Relaxed structures from a DFT study of gaseous MoH2F3; name: trifluorodihydridomolybdenum

They can include metastable forms and fragments. An ion may have rearranged or come apart. Learned potentials proposed many of the starting structures.

The neutral form of MoH2F3 (3 F, 2 H and 1 Mo atoms, doublet), relaxed in ωB97X-D3(BJ):
6
pbc="F F F"
Mo 0.278 0.052 -0.001
H -1.102 -0.362 -0.787
H -1.166 -0.311 0.672
F 0.47 0.806 1.696
F 1.133 -1.549 -0.278
F 0.387 1.364 -1.302

The cation of MoH2F3 (3 F, 2 H and 1 Mo atoms, charge +1, triplet), relaxed in ωB97X-D3(BJ):
6
pbc="F F F"
Mo 0.533 -0.058 -0.198
H -1.356 0.357 0.143
H -1.172 -0.072 0.779
F 1.293 0.721 1.236
F 0.46 -1.855 -0.266
F 0.241 0.907 -1.693

The anion of MoH2F3 (3 F, 2 H and 1 Mo atoms, charge -1, triplet), relaxed in ωB97X-D3(BJ):
6
pbc="F F F"
Mo -0.004 0.085 -0.093
H -1.404 -0.967 -0.162
H 0.406 -0.838 1.24
F -1.071 1.301 0.945
F 0.852 -1.119 -1.323
F 1.221 1.538 -0.607
